Relaxed structures from a DFT study of Mo(cyclo[CCHCHCHCHCH])(CO)3 adsorbed on Mo(110)

They can include metastable forms and reference structures, such as a clean host or a free molecule. Learned potentials proposed many of the starting structures, and made any amorphous part.

A slab (C9H5Mo101O3), relaxed in rev-vdW-DF2 with the first 50 atoms held:
118
Lattice="13.6343 0 0 -4.5448 12.8545 0 0 0 25" pbc="T T F"
Mo 0 0 6
Mo 2.727 0 6
Mo 5.454 0 6
Mo 8.181 0 6
Mo 10.907 0 6
Mo -0.909 2.571 6
Mo 1.818 2.571 6
Mo 4.545 2.571 6
Mo 7.272 2.571 6
Mo 9.998 2.571 6
Mo -1.818 5.142 6
Mo 0.909 5.142 6
Mo 3.636 5.142 6
Mo 6.363 5.142 6
Mo 9.089 5.142 6
Mo -2.727 7.713 6
Mo 0 7.713 6
Mo 2.727 7.713 6
Mo 5.454 7.713 6
Mo 8.181 7.713 6
Mo -3.636 10.284 6
Mo -0.909 10.284 6
Mo 1.818 10.284 6
Mo 4.545 10.284 6
Mo 7.272 10.284 6
Mo 0.909 1.286 8.226
Mo 3.636 1.286 8.226
Mo 6.363 1.286 8.226
Mo 9.089 1.286 8.226
Mo 11.816 1.286 8.226
Mo 0 3.856 8.226
Mo 2.727 3.856 8.226
Mo 5.454 3.856 8.226
Mo 8.181 3.856 8.226
Mo 10.907 3.856 8.226
Mo -0.909 6.427 8.226
Mo 1.818 6.427 8.226
Mo 4.545 6.427 8.226
Mo 7.272 6.427 8.226
Mo 9.999 6.427 8.226
Mo -1.818 8.998 8.226
Mo 0.909 8.998 8.226
Mo 3.636 8.998 8.226
Mo 6.363 8.998 8.226
Mo 9.089 8.998 8.226
Mo -2.727 11.569 8.226
Mo 0 11.569 8.226
Mo 2.727 11.569 8.226
Mo 5.454 11.569 8.226
Mo 8.181 11.569 8.226
Mo 8.19 0.019 10.432
Mo 0.9 5.121 10.431
Mo 3.614 5.133 10.443
Mo -2.726 7.711 10.448
Mo -0.01 7.678 10.444
Mo 2.723 7.709 10.44
Mo 4.572 10.32 10.42
Mo 7.295 10.296 10.436
Mo 10.921 0.016 10.462
Mo 1.809 2.566 10.469
Mo 4.534 2.578 10.454
Mo 7.261 2.576 10.454
Mo 9.992 2.581 10.467
Mo 12.724 2.565 10.455
Mo 6.355 5.148 10.463
Mo 11.813 5.122 10.463
Mo 9.074 5.154 10.453
Mo 5.455 7.715 10.466
Mo 8.176 7.72 10.466
Mo -3.633 10.279 10.454
Mo -0.907 10.283 10.464
Mo 1.812 10.29 10.453
Mo -1.792 12.836 10.461
Mo 0.918 12.844 10.482
Mo -4.528 12.853 10.467
Mo 0.924 1.223 12.567
Mo 3.671 1.256 12.591
Mo 6.378 1.319 12.586
Mo 9.065 1.276 12.581
Mo 11.818 1.275 12.579
Mo 10.848 3.83 12.572
Mo 5.459 3.879 12.595
Mo 8.174 3.871 12.603
Mo -0.975 6.412 12.627
Mo 7.299 6.407 12.642
Mo 9.976 6.436 12.586
Mo 4.577 6.452 12.643
Mo -1.835 9.014 12.582
Mo 0.858 8.965 12.561
Mo 9.07 8.995 12.614
Mo 3.661 9.083 12.585
Mo 8.174 11.527 12.578
Mo -2.7 11.555 12.606
Mo 5.44 11.593 12.573
Mo -0.002 3.83 12.705
Mo 2.748 3.851 12.656
Mo 1.826 6.429 12.697
Mo 6.342 8.997 12.661
Mo 0.016 11.597 12.735
Mo 2.737 11.557 12.657
C 5.039 7.988 14.097
C 2.097 9.791 14.11
O 1.633 11.028 14.418
C 1.496 3.836 14.798
C -0.603 5.139 14.806
C 2.271 5.071 14.76
C 0.168 6.367 14.756
C 1.612 6.372 14.845
C 0.062 3.873 14.939
Mo 2.914 8.055 14.853
H -0.341 7.292 15.049
H 3.306 5.007 15.112
H 1.995 2.932 15.16
H -1.637 5.196 15.156
H -0.455 3.041 15.417
O 4.872 8.108 15.413
C 1.904 8.671 16.508
O 1.266 9.045 17.393

A slab (C9H5Mo101O3), relaxed in rev-vdW-DF2 with the first 50 atoms held:
118
Lattice="13.6343 0 0 -4.5448 12.8545 0 0 0 25" pbc="T T F"
Mo 0 0 6
Mo 2.727 0 6
Mo 5.454 0 6
Mo 8.181 0 6
Mo 10.907 0 6
Mo -0.909 2.571 6
Mo 1.818 2.571 6
Mo 4.545 2.571 6
Mo 7.272 2.571 6
Mo 9.998 2.571 6
Mo -1.818 5.142 6
Mo 0.909 5.142 6
Mo 3.636 5.142 6
Mo 6.363 5.142 6
Mo 9.089 5.142 6
Mo -2.727 7.713 6
Mo 0 7.713 6
Mo 2.727 7.713 6
Mo 5.454 7.713 6
Mo 8.181 7.713 6
Mo -3.636 10.284 6
Mo -0.909 10.284 6
Mo 1.818 10.284 6
Mo 4.545 10.284 6
Mo 7.272 10.284 6
Mo 0.909 1.286 8.226
Mo 3.636 1.286 8.226
Mo 6.363 1.286 8.226
Mo 9.089 1.286 8.226
Mo 11.816 1.286 8.226
Mo 0 3.856 8.226
Mo 2.727 3.856 8.226
Mo 5.454 3.856 8.226
Mo 8.181 3.856 8.226
Mo 10.907 3.856 8.226
Mo -0.909 6.427 8.226
Mo 1.818 6.427 8.226
Mo 4.545 6.427 8.226
Mo 7.272 6.427 8.226
Mo 9.999 6.427 8.226
Mo -1.818 8.998 8.226
Mo 0.909 8.998 8.226
Mo 3.636 8.998 8.226
Mo 6.363 8.998 8.226
Mo 9.089 8.998 8.226
Mo -2.727 11.569 8.226
Mo 0 11.569 8.226
Mo 2.727 11.569 8.226
Mo 5.454 11.569 8.226
Mo 8.181 11.569 8.226
Mo -0.905 2.572 10.434
Mo 1.831 2.608 10.444
Mo 4.554 2.565 10.443
Mo -1.8 5.144 10.433
Mo 0.909 5.169 10.427
Mo 2.732 7.728 10.447
Mo 8.184 7.71 10.448
Mo 7.261 10.264 10.432
Mo -4.541 12.846 10.45
Mo 3.614 12.843 10.442
Mo 6.335 12.821 10.426
Mo 2.723 0.002 10.468
Mo 5.451 -0.001 10.457
Mo 7.278 2.562 10.47
Mo 10 2.567 10.475
Mo 6.369 5.132 10.457
Mo 9.096 5.136 10.466
Mo 3.637 5.152 10.464
Mo -2.71 7.704 10.464
Mo 0.012 7.722 10.462
Mo 5.453 7.703 10.463
Mo -0.931 10.302 10.47
Mo 1.801 10.283 10.475
Mo 4.532 10.273 10.462
Mo 9.987 10.294 10.478
Mo 11.818 1.204 12.584
Mo 0.971 1.34 12.565
Mo 3.643 1.279 12.601
Mo 6.377 1.294 12.604
Mo 2.794 3.822 12.588
Mo 5.462 3.854 12.602
Mo 8.145 3.882 12.63
Mo 1.81 6.429 12.645
Mo 4.564 6.44 12.591
Mo 7.259 6.42 12.605
Mo 9.963 6.417 12.581
Mo -1.865 9.032 12.595
Mo 0.893 9.019 12.592
Mo 3.637 8.997 12.577
Mo 6.379 9.001 12.584
Mo 9.068 8.967 12.583
Mo 5.467 11.545 12.573
Mo -0.027 11.588 12.605
Mo 2.73 11.605 12.582
Mo 9.131 1.295 12.685
Mo 10.882 3.829 12.657
Mo -0.029 3.909 12.684
Mo -0.96 6.46 12.735
Mo -2.747 11.542 12.736
Mo 8.171 11.581 12.654
C 13.385 0.486 14.11
C 10.476 2.255 14.121
O 9.303 12.098 14.404
C 1.516 4.518 14.624
Mo 12.651 2.244 14.843
H 2.342 3.795 14.828
C 0.17 4.019 14.818
C -0.88 5.036 14.845
C 1.836 5.927 14.864
C 0.778 6.879 14.904
C -0.604 6.445 14.961
H 11.742 4.734 15.156
H 2.812 6.185 15.278
H 1.001 7.893 15.252
O 10.671 2.139 15.422
H -1.341 7.091 15.442
C 0.06 1.592 16.457
O 0.7 1.172 17.32
